Relaxed structures: W3Hf on amorphous ZrO2

The learned potential PET-MAD made the oxide and the electrode by melting and quenching. DFT then relaxed the atoms toward forces of 0.1 eV/Å.

A periodic stack of oxide and electrode (Hf18O84W52Zr42), relaxed in r2SCAN:
196
Lattice="10.5 0 0 0 10.5 0 0 0 26.0347" pbc="T T T"
Zr 4.293 8.864 0.043
O 8.706 0.478 0.104
Zr 3.317 1.855 0.227
Zr 1.047 5.727 0.447
Zr 9.411 8.973 0.859
Zr 10.195 1.916 0.962
O 8.092 7.241 1.038
O 0.535 3.863 1.127
O 3.29 10.258 1.157
Zr 6.804 0.709 1.292
O 5.166 2.161 1.316
O 0.303 7.418 1.404
O 0.325 10.465 1.424
O 7.972 2.447 1.588
O 4.971 7.65 1.633
O 4.804 5.057 1.909
Zr 6.78 4.056 1.981
O 7.733 9.461 2.016
O 2.49 2.176 2.076
O 2.028 5.599 2.319
Zr 6.892 7.606 2.655
Zr 1.899 10.047 2.67
O 10.333 2.166 3.038
O 7.463 5.633 3
O 2.619 8.149 2.974
O 5.799 0.455 3.114
Zr 1.226 3.752 3.161
Zr 3.838 6.483 3.162
Zr 4.245 2.06 3.315
Zr 0.819 7.073 3.509
O 5.879 3.321 3.646
O 10.237 5.38 3.584
O 0.221 9.062 3.625
O 2.843 0.568 4.121
O 3.102 3.663 4.084
O 5.376 7.174 4.182
O 8.45 0.404 4.283
O 7.935 7.814 4.46
O 2.321 6.185 4.833
O 8.338 3.796 4.853
Zr 9.494 2.099 4.988
Zr 8.701 5.814 4.972
Zr 6.487 0.366 5.055
O 0.683 3.355 5.136
O 4.897 1.69 5.335
Zr 9.467 9.324 5.287
O 10.324 7.255 5.545
Zr 6.284 3.549 5.662
O 5.005 9.622 5.797
O 6.779 5.627 5.95
Zr 3.324 0.302 6.144
O 10.325 0.542 6.063
Zr 2.447 4.039 6.106
O 1.85 9.342 6.134
O 7.381 1.862 6.185
Zr 6.06 7.791 6.151
O 4.475 4.156 6.368
O 7.505 9.544 6.369
O 4.017 7.343 6.572
Zr 1.882 7.372 6.599
O 2.506 2.103 6.786
O 1.153 5.136 7.357
W 0.537 9.971 7.864
Hf 7.088 5.433 8.034
Hf 9.313 7.453 8.205
W 7.115 2.014 8.304
W 8.061 9.962 8.266
W 4.646 3.961 8.402
W 4.208 6.835 8.412
Hf 10.012 4.59 8.518
Hf 2.281 2.122 8.841
W 9.583 1.724 8.99
W 2.388 5.205 9.147
W 6.402 7.739 9.442
W 1.328 8.037 9.372
Hf 3.458 9.777 9.482
W 4.987 1.974 9.953
W 6.152 10.145 10.233
W 0.578 0.307 10.329
W 7.54 3.56 10.391
W 5.495 5.169 10.614
W 8.356 6.005 10.666
Hf 8.909 8.824 10.822
W 0.466 6.239 10.874
W 8.162 1.101 11.02
Hf 0.081 3.255 11.224
Hf 3.705 7.248 11.162
W 3.289 3.886 11.264
W 2.57 1.424 11.816
Hf 1.559 8.914 12.039
W 6.211 7.614 12.284
W 4.426 9.931 12.339
Hf 5.516 2.34 12.624
W 7.241 4.9 12.894
W 7.048 10.223 12.991
Hf 2.118 5.703 13.223
Hf 9.791 0.154 13.277
W 8.427 2.598 13.29
W 4.768 5.495 13.315
W 8.477 7.849 13.44
Hf 9.797 5.426 13.493
W 0.693 2.952 14.078
W 3.434 8.189 14.199
Hf 1.946 0.263 14.286
W 0.445 7.906 14.469
W 3.322 3.359 14.604
W 4.582 0.689 14.814
W 5.856 8.758 14.953
W 5.879 3.631 15.152
W 7.111 6.33 15.191
W 7.175 1.13 15.25
W 8.461 3.937 15.657
W 1.205 4.972 15.75
W 8.375 9.289 15.687
W 9.76 1.394 15.827
W 4.362 6.235 15.815
W 9.589 6.696 16.356
W 1.953 1.944 16.5
W 2.083 7.317 16.546
W 0.473 9.608 16.471
W 3.3 9.9 16.843
W 4.79 2.158 17.002
W 10.397 3.489 17.271
W 6.854 7.545 17.457
W 7.487 2.334 17.615
Hf 6.058 10.175 17.671
Hf 3.074 4.376 17.831
Hf 6.156 4.917 17.784
W 4.165 7.795 18.014
W 9.482 8.447 18.221
Hf 10.105 0.889 18.609
W 2.922 1.185 18.705
O 7.137 3.647 19.123
Zr 0.115 5.703 19.105
O 10.299 3.521 19.34
O 4.696 4.649 19.275
O 8.48 1.59 19.738
O 1.996 5.037 19.655
O 0.154 7.711 19.673
O 6.132 9.741 19.673
O 1.131 1.118 19.964
O 3.358 8.114 20.028
Zr 7.33 6.86 20.182
O 8.835 5.549 20.285
Zr 5.079 2.909 20.535
Zr 3.73 6.112 20.459
Zr 1.083 9.368 20.511
Zr 4.224 9.997 20.552
Zr 8.63 3.541 20.746
O 3.518 1.542 20.767
Zr 1.662 3.028 20.792
Zr 7.678 10.46 20.776
O 8.082 8.437 21.068
O 5.583 6.671 21.218
O 9.827 10.111 21.24
O 6.067 1.207 21.346
O 3.472 4.096 21.369
O 6.664 3.998 21.533
O 0.048 4.075 21.754
O 2.365 9.901 22.072
O 5.261 9.406 22.35
O 3.241 6.459 22.5
O 0.449 7.836 22.569
O 8.594 2.718 22.704
O 1.902 2.597 22.915
Zr 9.2 8.786 22.885
O 4.842 2.69 22.997
O 7.667 10.417 22.958
Zr 5.403 7.452 23.132
O 7.453 7.553 23.346
Zr 5.513 0.719 23.388
Zr 3.19 4.136 23.414
Zr 6.599 3.773 23.538
O 10.242 0.072 23.694
O 8.187 5.084 23.655
Zr 1.763 0.346 23.846
Zr 10.058 4.282 23.77
O 5.107 5.213 23.815
Zr 2.037 7.455 23.822
Zr 8.706 1.248 24.177
O 1.468 5.228 24.177
O 3.896 8.348 24.15
O 3.765 0.702 24.528
O 6.748 1.939 24.554
O 1.689 9.135 24.89
O 9.16 8.387 24.997
O 9.699 2.808 25.084
Zr 7.935 6.607 25.147
O 5.794 7.207 25.265
O 9.84 5.729 25.373
O 3.603 3.778 25.465
O 1.439 1.551 25.612
O 2.892 6.636 25.831
O 5.83 10.11 25.857
O 6.706 4.781 26.018
Zr 4.74 5.562 25.988

A periodic stack of oxide and electrode (Hf18O84W52Zr42), relaxed in r2SCAN:
196
Lattice="10.5 0 0 0 10.5 0 0 0 26.932" pbc="T T T"
Zr 2.134 3.256 0.19
O 3.186 9.031 0.202
Zr 7.166 1.156 0.348
O 3.065 1.379 0.521
Zr 9.472 3.429 0.629
O 0.706 4.841 0.828
Zr 9.245 8.991 1.119
O 3.12 6.722 1.297
O 8.638 5.264 1.474
O 0.242 7.36 1.461
O 7.788 2.854 1.635
O 0.356 2.418 1.755
O 5.844 5.381 1.808
Zr 2.109 8.596 1.856
O 0.511 9.894 1.916
O 5.78 1.198 2.031
O 3.36 3.556 1.952
O 8.475 0.273 2.086
Zr 3.841 1.497 2.471
O 8.215 8.005 2.571
O 3.574 9.96 2.568
Zr 3.868 5.378 2.707
Zr 10.449 5.759 2.74
Zr 7.298 4.491 2.944
Zr 0.122 1.001 3.104
O 1.838 5.504 3.51
Zr 7.222 0.908 3.632
O 2.012 1.48 3.718
O 6.108 9.589 3.72
O 6.495 2.908 3.835
O 9.175 4.616 3.948
O 2.146 8.454 3.906
O 9.089 1.893 4.092
O 4.102 6.969 4.182
O 10.277 6.995 4.337
Zr 7.45 8.193 4.356
Zr 4.199 9.12 4.37
O 4.637 4.446 4.493
O 4.339 1.222 4.581
O 7.053 6 4.626
O 8.452 9.863 4.854
Zr 1.751 6.845 5.142
O 0.378 0.242 5.289
Zr 5.359 2.722 5.535
Zr 2.288 1.102 5.722
O 7.07 1.585 5.781
Zr 9.03 5.594 5.776
Zr 5.148 6.033 5.815
O 5.606 8.155 5.817
Zr 9.174 1.897 6.088
O 0.492 5.416 6.148
O 3.487 9.812 6.134
O 0.758 2.533 6.179
O 8.626 7.587 6.21
Zr 9.853 9.303 6.36
O 3.085 5.74 6.489
O 1.028 8.169 6.597
O 3.376 2.633 6.726
O 8.798 3.748 6.896
Zr 1.751 4.112 7.021
O 5.564 4.074 7.09
O 8.988 0.404 7.537
Hf 4.819 8.852 7.663
W 7.997 7.592 8.165
W 1.734 8.594 8.418
Hf 6.454 5.335 8.455
W 3.344 6.491 8.54
Hf 4.154 3.031 8.767
Hf 9.387 3.783 8.941
W 7.654 9.953 8.942
W 10.383 0.136 9.123
W 2.866 0.331 9.411
W 5.372 0.379 9.701
W 1.479 4.791 9.71
W 1.054 2.139 10.102
W 9.155 6.322 10.059
W 6.279 7.481 10.231
W 1.296 7.198 10.548
W 3.854 8.462 10.54
W 4.393 5.291 10.612
W 7.069 4.551 10.946
W 9.038 8.876 10.853
Hf 7.984 1.491 11.17
W 1.353 9.598 11.185
W 5.417 2.442 11.429
W 2.94 3.323 11.537
W 6.179 9.458 11.836
Hf 9.849 4.102 11.872
W 10.406 0.872 12.197
Hf 3.396 0.653 12.377
W 5.135 6.523 12.747
Hf 7.95 6.801 12.742
Hf 2.014 5.795 12.901
W 10.479 8.063 13.13
W 2.979 8.323 13.072
W 7.016 3.971 13.404
W 8.48 9.799 13.414
W 6.1 1.079 13.614
W 1.301 2.923 13.605
W 4.36 4.151 13.813
W 1.214 0.125 14.235
W 6.115 8.414 14.236
Hf 8.912 2.057 14.314
W 10.105 5.127 14.465
Hf 4.003 9.849 15.228
Hf 3.283 2.026 15.378
W 3.979 6.735 15.37
W 1.498 7.79 15.407
W 2.111 4.753 15.505
W 6.326 5.626 15.598
W 6.267 2.679 15.69
Hf 8.729 7.625 15.655
W 7.153 10.375 15.723
W 9.92 10.29 16.108
W 0.325 2.538 16.217
W 8.443 4.21 16.312
W 4.362 3.996 16.917
W 5.912 8.336 16.909
W 1.762 0.175 17.066
W 10.477 5.612 17.059
W 8.337 1.672 17.38
W 3.255 8.372 17.62
Hf 4.893 0.689 17.809
W 2.499 5.874 17.807
W 2.052 3.232 17.93
W 7.914 6.317 17.942
W 5.238 6.183 18.04
Hf 0.37 8.276 18.169
Hf 7.973 9.402 18.318
W 10.37 0.848 18.763
Hf 6.638 3.687 18.783
O 3.955 9.87 19.148
Hf 9.959 4.004 19.307
Zr 5.342 8.44 20.065
O 8.146 3.754 20.294
O 0.718 8.244 20.277
O 7.34 9.108 20.325
Zr 1.973 6.461 20.411
O 5.572 3.049 20.478
Zr 2.297 9.937 20.457
Zr 3.579 3.378 20.552
O 10.296 0.303 20.74
O 0.221 5.229 20.802
O 3.259 8.046 20.933
Zr 9.256 8.588 20.88
O 2.731 1.491 21.052
O 7.626 1.019 21.504
O 3.068 5.112 21.507
O 4.707 9.908 21.616
O 8.494 6.948 21.85
Zr 7.176 3.041 22.029
O 5.643 7.517 21.999
Zr 9.342 0.537 22.63
O 2.231 9.85 22.63
Zr 6.233 0.054 22.684
Zr 10.047 5.814 22.651
O 1.567 6.859 22.794
O 10.125 9.146 22.811
Zr 6.808 6.171 22.919
O 5.893 4.366 23.008
O 8.487 4.581 23.034
Zr 3.886 8.365 22.975
Zr 2.307 1.431 23.067
O 3.304 3.246 23.076
O 5.716 1.858 23.191
O 0.361 1.589 23.518
O 8.369 2.144 23.506
O 0.657 4.373 23.657
Zr 2.594 5.136 23.668
O 7.838 9.862 23.763
O 4.079 6.52 24.093
Zr 0.869 8.401 24.234
O 5.298 9.412 24.261
O 9.99 6.886 24.388
Zr 9.636 3.228 24.57
O 7.137 6.878 24.646
O 3.421 1.197 24.657
Zr 4.992 3.134 24.692
O 2.89 8.707 24.784
O 1.799 6.306 25.534
Zr 7.11 8.817 25.473
O 3.264 4.02 25.597
O 6.16 4.401 25.764
O 9.137 4.824 25.913
O 0.544 2.821 26.043
Zr 4.146 0.07 26.119
O 5.543 1.771 26.099
O 0.298 8.582 26.143
O 8.524 2.263 26.171
Zr 3.573 7.226 26.166
Zr 10.404 6.453 26.401
O 8.377 10.072 26.534
O 5.554 7.24 26.551
Zr 6.969 5.834 26.781
O 8.39 7.478 26.763
O 5.943 9.908 26.775

A periodic stack of oxide and electrode (Hf18O84W52Zr42), relaxed in r2SCAN:
196
Lattice="10.5 0 0 0 10.5 0 0 0 26.2142" pbc="T T T"
O 2.774 1.956 0.142
Zr 7.45 9.273 0.12
Zr 3.868 3.877 0.233
Zr 7.431 1.938 0.309
O 9.288 3.019 0.324
O 5.491 5.15 0.369
O 1.561 8.011 0.499
O 9.415 8.396 0.499
O 5.312 2.279 0.625
O 2.629 5.357 0.925
O 0.701 0.47 0.997
O 5.967 0.01 1.184
O 8.53 0.346 1.223
O 7.816 5.873 1.163
O 3.274 10.201 1.511
O 0.062 5.639 1.622
O 1.029 3.097 1.782
Zr 5.851 6.632 1.824
O 4.408 8 1.926
O 7.186 8.259 2.031
O 7.436 2.999 2.138
Zr 2.372 1.501 2.311
Zr 9.055 7.047 2.348
O 3.66 3.406 2.399
Zr 9.463 3.684 2.376
Zr 2.067 8.608 2.372
Zr 9.797 0.058 2.767
Zr 1.969 4.832 2.849
O 10.446 8.534 2.87
Zr 5.125 9.683 2.908
Zr 5.665 2.443 2.982
O 2.023 6.825 3.302
O 4.158 0.982 3.414
O 8.602 5.207 3.354
O 1.41 10.461 3.365
O 9.783 1.947 3.5
O 6.687 0.825 3.646
O 5.92 6.319 3.701
O 0.317 4.283 4.106
O 3.359 8.9 4.186
O 2.128 2.143 4.381
O 8.647 7.351 4.575
O 3.013 4.997 4.678
O 5.913 9.173 4.702
O 9.093 10.119 4.715
O 5.543 3.295 4.75
Zr 2.464 0.033 5.266
Zr 9.298 5.381 5.267
Zr 2.733 7.044 5.293
Zr 7.249 0.087 5.431
Zr 6.483 7.329 5.409
Zr 0.239 2.594 5.485
Zr 3.585 3.204 5.534
O 0.484 6.537 5.712
O 1.436 8.768 5.823
O 8.793 3.396 5.861
Zr 9.879 8.49 5.865
O 7.303 5.569 6.087
O 0.678 0.714 6.216
O 4.608 6.848 6.162
O 3.776 1.139 6.399
O 1.863 3.396 6.549
O 7.581 8.865 6.558
O 6.792 1.565 6.693
Zr 6.653 3.653 6.688
O 4.606 4.005 7.211
W 0.208 6.196 7.747
W 2.035 8.486 7.895
W 9.18 3.595 7.99
W 8.109 6.096 8.014
Hf 3.766 0.122 8.227
Hf 0.143 0.715 8.228
Hf 5.02 6.41 8.183
Hf 1.344 3.71 8.436
W 7.521 1.679 8.633
W 6.877 8.911 8.588
W 9.845 8.197 8.987
Hf 4.475 3.319 9.193
W 1.979 6.537 9.583
W 2.344 1.722 10.088
Hf 7.204 4.343 10.07
W 4.471 8.396 10.095
W 8.526 10.227 10.109
W 5.583 0.8 10.209
W 1.413 9.375 10.219
W 9.856 2.496 10.375
W 7.403 7.273 10.417
W 9.945 5.442 10.48
W 4.355 5.598 10.829
W 1.74 4.317 11.353
W 7.321 2.07 11.659
W 9.828 7.997 11.696
W 6.517 9.376 11.72
W 3.5 10.428 11.651
W 2.641 7.489 11.888
W 1.108 1.567 12.277
Hf 4.016 2.767 12.258
W 5.783 6.728 12.534
W 9.56 3.45 12.721
Hf 8.887 0.27 12.973
W 6.284 4.132 12.984
W 1.243 9.496 13.175
Hf 8.418 6.011 13.369
W 0.724 6.099 13.358
W 3.557 5.509 13.469
W 4.36 8.768 13.469
Hf 5.891 0.863 13.701
W 1.772 3.509 13.942
W 9.703 8.741 14.541
Hf 2.988 0.776 14.577
Hf 6.862 8.361 14.71
W 10.485 1.486 14.883
W 7.613 3.082 14.886
W 2.343 7.863 14.922
W 4.478 3.201 15.208
W 5.563 5.565 15.229
W 10.118 4.354 15.277
W 2.429 5.394 15.912
W 0.058 6.922 16.032
W 8.57 0.092 16.115
W 4.373 9.238 16.285
W 1.093 10.028 16.399
W 6.071 0.899 16.457
W 1.596 2.756 16.523
Hf 7.961 5.574 16.722
W 8.965 2.745 17.094
W 4.545 6.826 17.303
W 6.287 3.234 17.565
Hf 3.636 1.22 17.663
W 3.939 4.258 17.733
Hf 6.843 8.671 17.703
W 9.663 8.748 17.764
Hf 0.357 4.904 18.026
Hf 2.098 7.866 17.954
W 0.279 1.292 18.173
Hf 7.794 0.809 18.875
O 1.46 6.235 19.299
O 6.77 2.489 19.533
O 4.166 0.936 19.642
O 3.356 4.14 19.711
O 2.427 8.928 19.743
O 6.625 9.527 19.711
O 10.121 8.076 19.807
Zr 4.455 9.323 19.779
Zr 7.665 4.459 19.98
O 1.033 1.279 20.186
O 9.737 4.634 20.232
Zr 4.798 2.801 20.251
Zr 3.347 6.13 20.285
Zr 0.655 9.784 20.462
Zr 8.165 8.316 20.607
O 7.263 6.322 20.709
O 4.797 7.508 20.738
Zr 0.287 6.307 21.006
Zr 0.315 2.905 21.174
O 9.175 10.002 21.5
O 6.295 3.801 21.617
O 1.98 7.205 21.703
O 1.306 4.675 21.759
O 4.176 10.018 21.964
O 4.025 2.47 22.144
O 4.089 5.335 22.096
O 9.385 7.173 22.089
O 9.328 2.319 22.265
Zr 5.811 6.489 22.288
O 1.495 9.857 22.329
O 7.011 8.404 22.493
O 6.794 0.953 22.603
O 1.606 2.401 22.86
Zr 2.83 0.77 22.958
Zr 8.759 0.615 23.205
Zr 5.817 2.675 23.302
Zr 2.667 4.27 23.298
Zr 5.63 9.655 23.344
O 4.55 7.784 23.401
Zr 2.517 8.042 23.463
O 7.244 5.807 23.57
Zr 8.849 7.366 24.008
O 4.621 1.025 24.138
O 2.448 6.131 24.289
O 4.305 3.743 24.443
O 0.551 7.786 24.401
O 9.012 9.348 24.402
O 10.419 0.925 24.676
O 2.595 9.9 24.66
O 7.067 3.275 24.884
O 7.388 0.567 25.041
O 1.473 4.005 25.136
O 9.511 5.756 25.118
O 5.445 9.319 25.314
O 7.275 7.442 25.408
Zr 7.427 5.242 25.529
Zr 0.293 9.488 25.647
Zr 0.999 6.118 25.877
Zr 0.645 2.327 25.952
Zr 4.345 0.352 26.102

A periodic stack of oxide and electrode (Hf18O84W52Zr42), relaxed in r2SCAN:
196
Lattice="10.5 0 0 0 10.5 0 0 0 25.7141" pbc="T T T"
Zr 10.415 7.346 0.12
Zr 6.917 8.744 0.21
Zr 3.194 9.331 0.167
O 5.821 3.992 0.267
Zr 7.55 5.298 0.284
O 2.044 5.821 0.333
O 7.715 0.119 0.404
O 8.445 3.186 0.445
Zr 6.701 2.036 0.587
Zr 4.151 5.741 0.702
O 10.193 1.38 1.194
O 8.217 7.263 1.186
O 10.159 9.179 1.438
O 0.349 3.837 1.483
O 3.604 7.7 1.476
O 2.336 10.343 1.583
O 5.123 1.504 1.791
O 3.307 4.259 2.011
O 5.903 9.024 2.039
O 0.248 6.73 2.072
O 7.966 4.777 2.322
O 5.38 6.063 2.364
O 7.55 1.865 2.507
Zr 1.456 5.183 2.542
Zr 0.723 0.244 2.622
Zr 9.208 3.076 2.604
Zr 3.926 2.558 3.08
Zr 9.174 7.875 3.056
Zr 6.512 0.159 3.211
Zr 4.543 7.78 3.317
O 2.115 1.674 3.401
O 8.313 9.706 3.471
Zr 6.632 5.255 3.769
O 10.015 1.603 3.865
O 0.172 4.216 3.948
O 2.6 6.441 3.939
O 5.434 3.621 4.019
O 7.537 7.065 4.04
O 0.223 9.231 4.024
O 4.906 1.119 4.377
O 3.117 8.946 4.481
O 5.711 9.124 4.52
O 10.12 6.832 4.628
O 2.854 3.698 4.871
O 7.935 3.949 4.888
Zr 1.439 7.813 5.022
O 7.455 0.988 5.077
Zr 1.18 2.506 5.137
O 5.122 6.426 5.055
Zr 9.232 0.036 5.27
Zr 6.314 2.545 5.619
O 0.695 0.571 5.719
Zr 9.509 5.139 5.686
Zr 4.262 10.143 5.779
Zr 3.471 5.276 5.992
Zr 6.74 7.762 5.962
O 8.434 8.914 6.184
O 1.508 6.167 6.316
O 10.46 3.507 6.447
O 7.829 6.084 6.492
O 4.907 3.874 6.669
O 5.269 1.164 6.904
O 5.247 8.825 6.901
W 1.135 0.523 7.616
Hf 3.579 2.12 7.764
W 9.176 8.922 8.113
Hf 0.895 6.756 8.208
W 0.461 3.053 8.332
W 8.537 6.276 8.368
Hf 5.676 4.426 8.537
W 6.656 1.578 8.551
W 5.699 8.174 8.769
W 9.176 0.875 8.967
Hf 2.699 9.095 8.987
W 8.37 3.647 9.095
W 2.518 4.4 9.169
W 3.857 6.524 9.281
W 4.99 10.489 9.989
W 1.988 1.341 10.09
W 7.5 9.415 10.124
W 10.271 5.109 10.32
W 6.899 6.434 10.37
W 0.346 9.793 10.377
W 4.372 2.407 10.533
W 9.605 7.581 10.692
W 7.061 2.137 10.966
W 9.782 2.452 11.085
W 1.99 6.785 11.179
W 4.587 4.872 11.26
W 1.687 3.752 11.478
Hf 4.828 7.876 11.58
Hf 2.991 9.95 11.949
W 8.828 0.029 12.036
W 8.098 4.639 11.96
W 5.959 0.283 12.419
W 0.791 1.097 12.771
Hf 7.735 7.772 12.822
W 3.193 2.291 13.025
W 0.06 6.136 13.063
W 5.663 3.277 13.207
Hf 0.169 8.809 13.255
W 2.971 5.092 13.397
W 0.128 3.582 13.531
Hf 5.731 5.944 13.839
Hf 8.178 2.196 13.852
W 2.733 7.685 13.908
W 5.077 8.867 14.339
W 8.432 5.058 14.518
W 2.275 10.36 14.675
Hf 7.646 9.902 14.817
Hf 5.094 1.208 15.117
W 10.151 0.739 15.389
W 1.829 2.383 15.43
W 9.095 7.311 15.467
W 4.078 3.847 15.639
Hf 1.2 5.365 15.6
W 3.83 6.515 15.954
W 6.834 3.69 16.064
W 6.458 7.395 16.069
W 1.037 8.262 16.145
W 3.474 9.166 16.576
W 7.902 1.379 16.831
Hf 10.056 3.287 17.211
W 0.977 0.011 17.38
W 3.279 1.267 17.426
W 8.197 5.616 17.389
Hf 8.888 9.186 17.457
Hf 5.84 9.87 17.559
W 2.461 4.121 17.703
W 5.569 2.418 17.894
W 10.453 6.45 17.857
Hf 5.233 5.391 17.97
Hf 2.607 7.191 18.494
O 7.424 2.136 19.034
O 0.306 2.808 19.097
O 10.385 10.117 19.108
O 7.082 5.706 19.23
O 2.429 0.931 19.35
O 4.541 6.757 19.463
Zr 7.024 7.734 19.471
O 5.266 3.825 19.588
O 5.722 9.368 19.69
O 2.627 4.556 19.809
O 0.784 6.474 19.817
Zr 7.4 0.317 19.964
Zr 7.423 3.898 20.039
Zr 10.493 8.331 20.15
O 2.202 8.588 20.177
Zr 3.739 9.912 20.243
Zr 3.591 2.656 20.255
Zr 0.568 1.164 20.438
Zr 0.509 4.493 20.367
O 8.357 8.922 20.609
O 9.092 1.325 20.981
O 9.051 4.436 21.135
Zr 3.983 5.645 21.067
O 1.6 2.668 21.416
O 4.107 1.062 21.524
O 1.584 0.154 21.936
O 6.735 3.143 21.875
O 6.847 0.206 22.014
O 4.029 3.857 22.035
O 5.638 6.126 22.086
O 10.498 8.689 22.162
O 0.744 5.055 22.317
O 2.9 6.748 22.296
O 4.266 9.014 22.263
O 8.415 6.952 22.391
Zr 8.392 8.939 22.736
Zr 8.189 1.91 22.762
Zr 1.914 8.757 23.003
Zr 9.311 5.388 23.095
Zr 5.12 0.223 23.348
Zr 2.285 1.768 23.288
Zr 5.019 7.341 23.519
O 9.006 0.25 23.608
O 9.455 3.209 23.588
Zr 5.538 3.756 23.559
O 6.554 8.747 23.722
Zr 2.093 5.545 23.907
O 0.604 6.901 23.928
O 4.216 2.091 23.959
O 7.307 4.856 23.986
O 2.984 10.388 23.991
O 6.642 1.876 24.19
O 4.198 5.297 24.322
O 1.726 3.577 24.354
O 3.228 7.735 24.497
O 0.726 1.283 24.582
O 8.923 8.511 24.831
O 1.079 9.08 25.032
O 9.517 5.474 25.249
O 5.082 9.881 25.307
Zr 10.497 3.031 25.369
Zr 9.879 10.373 25.432
O 5.906 6.858 25.483

A periodic stack of oxide and electrode (Hf18O84W52Zr42), relaxed in r2SCAN:
196
Lattice="10.5 0 0 0 10.5 0 0 0 26.1216" pbc="T T T"
Zr 2.203 8.031 0.006
Zr 2.011 2.731 0.133
Zr 9.84 0.301 0.333
Zr 7.53 3.427 0.541
Zr 9.983 5.893 0.47
O 3.316 4.271 0.699
O 3.416 1.54 1.13
O 3.788 6.755 1.121
O 0.846 4.195 1.171
O 5.976 10.102 1.152
O 8.701 1.797 1.4
O 1.116 6.908 1.412
O 3.16 9.269 1.353
O 0.798 1.466 1.458
O 6.045 4.675 1.515
O 8.663 9.538 1.542
O 6.148 2.104 1.647
O 6.412 7.552 1.56
O 8.708 4.525 1.844
O 9.125 6.966 2.007
Zr 2.362 5.418 2.183
Zr 4.589 8.221 2.549
Zr 7.23 0.405 2.551
Zr 2.412 0.562 2.67
Zr 10.322 2.983 2.781
Zr 7.372 6.081 2.753
Zr 5.469 3.29 3.275
Zr 9.656 8.478 3.297
O 0.93 9.545 3.302
O 3.68 4.403 3.423
O 3.053 7.007 3.638
O 5.975 9.463 3.642
O 4.044 1.757 3.725
O 0.791 4.621 3.679
O 1.493 2.06 3.772
O 5.618 6.805 3.808
O 3.426 9.766 3.906
O 7.005 4.447 4.033
O 8.603 10.112 4.025
O 6.504 1.512 4.178
O 9.207 2.366 4.255
O 8.114 7.364 4.285
O 0.326 7.292 4.594
Zr 2.056 8.428 4.897
Zr 4.858 0.292 5.107
Zr 2.794 3.079 5.062
Zr 4.234 5.95 5.191
Zr 6.596 8.142 5.393
Zr 8.344 1.044 5.501
O 4.907 3.854 5.451
Zr 0.337 5.463 5.575
O 4.436 8.379 5.601
O 2.454 5.052 5.735
O 6.711 10.158 6.03
O 3.219 1.327 6.068
Zr 6.947 4.366 6.185
O 8.973 4.929 6.221
O 6.054 6.233 6.286
O 1.088 3.058 6.426
O 1.286 9.514 6.37
O 7.231 2.398 6.592
O 9.699 0.576 6.867
Zr 1.288 1 6.938
W 2.346 6.198 7.535
W 4.346 8.339 7.646
W 6.205 10.002 8.095
W 1.399 8.544 8.176
W 8.887 5.17 8.285
W 1.18 3.645 8.386
W 7.209 2.058 8.534
W 6.041 6.485 8.476
W 8.58 7.613 8.797
Hf 9.172 0.02 8.853
W 3.44 2.315 9.333
W 3.5 10.039 9.415
W 1.095 1.202 9.614
W 3.313 4.922 9.573
W 6.178 4.012 9.651
W 9.335 3.069 9.818
Hf 0.51 6.178 9.865
W 3.351 7.471 9.893
W 6.365 8.485 10.203
W 5.547 0.846 10.359
W 1.127 9.101 10.719
Hf 8.154 5.557 11.06
W 5.247 6.188 11.268
W 9.067 8.388 11.267
W 7.375 2.372 11.532
W 4.338 3.36 11.467
Hf 1.264 3.581 11.532
Hf 9.917 0.787 11.906
W 2.668 0.975 11.903
W 7.22 10.178 12.227
Hf 2.616 6.257 12.328
Hf 4.198 8.987 12.332
W 10.236 6.687 12.858
W 6.941 7.518 12.91
W 9.202 3.437 13.024
W 6.157 4.498 12.994
W 5.175 1.397 13.076
W 0.984 9.414 13.273
W 0.948 1.921 13.962
W 8.914 8.833 14.094
Hf 3.665 3.512 14.354
W 8.136 5.554 14.446
W 3.137 0.316 14.546
W 7.012 2.564 14.534
Hf 0.897 4.791 14.527
W 4.985 6.602 14.457
W 2.354 7.757 14.704
W 9.186 0.895 14.862
Hf 6.301 9.974 14.925
W 0.922 9.927 15.834
W 9.373 3.416 15.944
Hf 10.034 6.972 16.045
W 5.914 4.515 16.105
W 7.008 7.459 16.057
W 4.919 1.571 16.192
W 1.807 2.511 16.27
W 2.916 5.742 16.33
W 4.105 8.776 16.288
W 8.872 9.563 16.78
W 7.728 1.764 17.08
W 2.945 0.398 17.419
Hf 8.009 5.109 17.63
W 5.135 6.399 17.625
Hf 1.872 7.989 17.747
Hf 3.873 3.502 17.868
Hf 0.767 4.658 17.868
Hf 6.026 10.04 18.004
Hf 0.105 1.131 18.069
Hf 8.496 7.635 18.869
O 1.975 0.62 19.31
O 6.924 1.221 19.253
W 8.585 10.271 19.307
Zr 8.349 2.708 19.662
O 8.451 4.862 19.824
O 4.59 6.025 19.754
O 2.306 7.919 19.783
O 3.768 3.072 19.863
O 5.051 10.128 19.901
O 10.267 2.048 19.992
O 1.065 4.564 19.989
O 10.081 7.148 20.089
Zr 1.821 2.361 20.44
Zr 2.615 5.931 20.368
Zr 6.331 5.369 20.471
Zr 3.101 9.674 20.487
O 7.234 7.215 20.551
Zr 5.292 1.679 20.72
O 6.637 3.331 20.873
Zr 6.423 9.006 21.118
Zr 9.794 5.578 21.346
O 8.492 9.685 21.35
O 3.389 1.127 21.467
Zr 10.345 8.687 21.48
O 4.424 8.527 21.835
O 1.371 6.787 21.93
O 1.602 9.675 21.892
O 6.407 0.407 22.003
O 3.002 4.662 22.078
O 1.294 2.014 22.577
O 5.125 2.494 22.618
O 0.39 4.547 22.642
O 6.098 5.581 22.558
O 9.268 7.146 22.583
O 8.412 4.668 22.854
Zr 8.055 0.08 23.229
O 8.359 2.095 23.243
Zr 3.256 2.881 23.193
O 6.889 8.484 23.17
O 10.052 10.002 23.285
Zr 6.576 3.611 23.421
Zr 1.874 5.746 23.587
Zr 7.662 6.527 23.72
Zr 1.419 0.108 23.79
Zr 10.051 3.173 23.799
Zr 4.644 8.353 23.837
O 2.824 9.178 24.35
O 4.504 4.103 24.421
O 1.762 3.83 24.53
O 3.429 6.738 24.635
O 3.136 1.474 24.736
O 5.45 9.865 24.909
O 0.29 1.585 25.021
O 6.876 4.829 25.13
O 0.764 6.565 25.066
O 5.894 7.202 25.075
O 6.422 2.235 25.186
O 8.217 10.251 25.247
O 9.348 4.046 25.464
O 8.502 7.126 25.526
Zr 4.869 5.424 25.88
O 0.794 9.555 25.863
Zr 5.043 1.029 26.041
Zr 7.092 8.652 26.102
